Relaxed structures: Au(111) on La2SiO5(100) (X1 oxyorthosilicate structure)

The metal film is strained to fit the substrate, and the learned potential PET-MAD placed it. DFT then relaxed the substrate's upper half and the film's two nearest planes, with the rest of the film rigid.

The substrate's slab alone (16 La, 40 O and 8 Si atoms), relaxed in r2SCAN+rVV10:
64
Lattice="-7.4629 7.0313 0 -7.4629 -7.0313 0 0 0 28.1531" pbc="T T F"
O -7.01 -4.949 5.517
O -9.521 -3.655 5.5
O -11.643 -1.433 5.518
O -4.18 -1.433 5.518
O -9.131 -0.139 5.501
O -1.668 -0.139 5.501
O -7.01 2.082 5.517
O -9.521 3.376 5.5
La -4.406 -3.76 5.561
La -14.246 -0.244 5.561
La -6.784 -0.244 5.561
La -4.406 3.272 5.561
Si -8.054 -3.838 6.141
Si -10.599 -0.322 6.142
Si -3.137 -0.322 6.142
Si -8.054 3.193 6.141
O -7.038 -2.515 6.192
O -11.616 1.001 6.192
O -4.153 1.001 6.192
O -7.038 4.517 6.192
O -8.333 -4.089 7.774
O -4.633 -3.725 7.822
O -10.321 -0.572 7.774
O -2.858 -0.572 7.774
O -14.023 -0.21 7.823
O -6.56 -0.21 7.823
O -8.333 2.943 7.774
O -4.633 3.306 7.822
La -6.54 -2.526 8.697
La -12.117 0.99 8.697
La -4.654 0.99 8.697
La -6.54 4.506 8.697
La -10.256 -2.745 8.993
La -8.4 0.771 8.993
La -0.937 0.771 8.993
La -10.256 4.287 8.993
O -8.354 -1.576 9.84
O -10.302 1.939 9.839
O -2.839 1.939 9.839
O -8.354 5.455 9.84
O -6.592 -4.746 9.889
O -12.065 -1.23 9.888
O -4.602 -1.23 9.888
O -6.592 2.285 9.889
O -7.892 -6.292 11.488
Si -6.869 -4.974 11.528
O -10.765 -2.777 11.487
O -3.303 -2.777 11.487
Si -11.788 -1.459 11.527
Si -4.325 -1.459 11.527
O -7.892 0.739 11.488
Si -6.869 2.057 11.528
O -7.909 -3.852 12.134
La -8.129 -1.538 12.107
O -10.749 -0.337 12.134
O -3.286 -0.337 12.134
La -10.529 1.978 12.107
La -3.066 1.978 12.107
O -7.909 3.179 12.134
La -8.129 5.493 12.107
O -5.788 -1.633 12.177
O -12.87 1.883 12.18
O -5.407 1.883 12.18
O -5.788 5.398 12.177

The strained film alone (60 Au atoms), relaxed in r2SCAN+rVV10:
60
Lattice="-7.4629 7.0313 0 -7.4629 -7.0313 0 0 0 28.1531" pbc="T T F"
Au -8.157 -5.459 14.252
Au -5.669 -4.052 14.252
Au -8.157 -2.646 14.252
Au -3.182 -2.646 14.252
Au -10.645 -1.24 14.252
Au -5.669 -1.24 14.252
Au -13.132 0.166 14.252
Au -8.157 0.166 14.252
Au -3.182 0.166 14.252
Au -10.645 1.573 14.252
Au -5.669 1.573 14.252
Au -8.157 2.979 14.252
Au -3.182 2.979 14.252
Au -5.669 4.385 14.252
Au -8.157 5.791 14.252
Au -6.501 -5.459 16.735
Au -8.989 -4.052 16.735
Au -11.476 -2.646 16.735
Au -6.501 -2.646 16.735
Au -8.989 -1.24 16.735
Au -4.013 -1.24 16.735
Au -11.476 0.166 16.735
Au -6.501 0.166 16.735
Au -1.526 0.166 16.735
Au -8.989 1.573 16.735
Au -4.013 1.573 16.735
Au -11.476 2.979 16.735
Au -6.501 2.979 16.735
Au -8.989 4.385 16.735
Au -6.501 5.791 16.735
Au -7.347 -6.867 19.138
Au -7.347 -4.054 19.138
Au -9.835 -2.648 19.138
Au -4.86 -2.648 19.138
Au -12.322 -1.242 19.138
Au -7.347 -1.242 19.138
Au -2.372 -1.242 19.138
Au -9.835 0.165 19.138
Au -4.86 0.165 19.138
Au -12.322 1.571 19.138
Au -7.347 1.571 19.138
Au -2.372 1.571 19.138
Au -9.835 2.977 19.138
Au -4.86 2.977 19.138
Au -7.347 4.384 19.138
Au -8.176 -5.46 21.506
Au -5.689 -4.054 21.506
Au -8.176 -2.648 21.506
Au -3.201 -2.648 21.506
Au -10.664 -1.242 21.506
Au -5.689 -1.242 21.506
Au -13.152 0.165 21.506
Au -8.176 0.165 21.506
Au -3.201 0.165 21.506
Au -10.664 1.571 21.506
Au -5.689 1.571 21.506
Au -8.176 2.977 21.506
Au -3.201 2.977 21.506
Au -5.689 4.384 21.506
Au -8.176 5.79 21.506
